Relaxed surfaces of Pa2CCl2 (R-3m)

Miller indices refer to the conventional cell with roughly a = 3.6 Å, c = 31.2 Å. A slab's termination, or an adsorbate's site, needn't be the most stable one. Unless it was free, the lattice is the bulk crystal's, which may come from another functional.

A (0001) slab (2 C, 4 Cl and 4 Pa atoms), relaxed in r2SCAN+D4:
10
Lattice="3.615 0 0 -1.8075 3.1307 0 0 0 31.625" pbc="T T F"
Cl 0 0 7.742
Pa 1.808 1.044 9.669
C 0 2.087 11.025
Pa 0 0 12.381
Cl 1.808 1.044 14.304
Cl 0 2.087 17.321
Pa 0 0 19.244
C 1.808 1.044 20.6
Pa 0 2.087 21.956
Cl 0 0 23.883
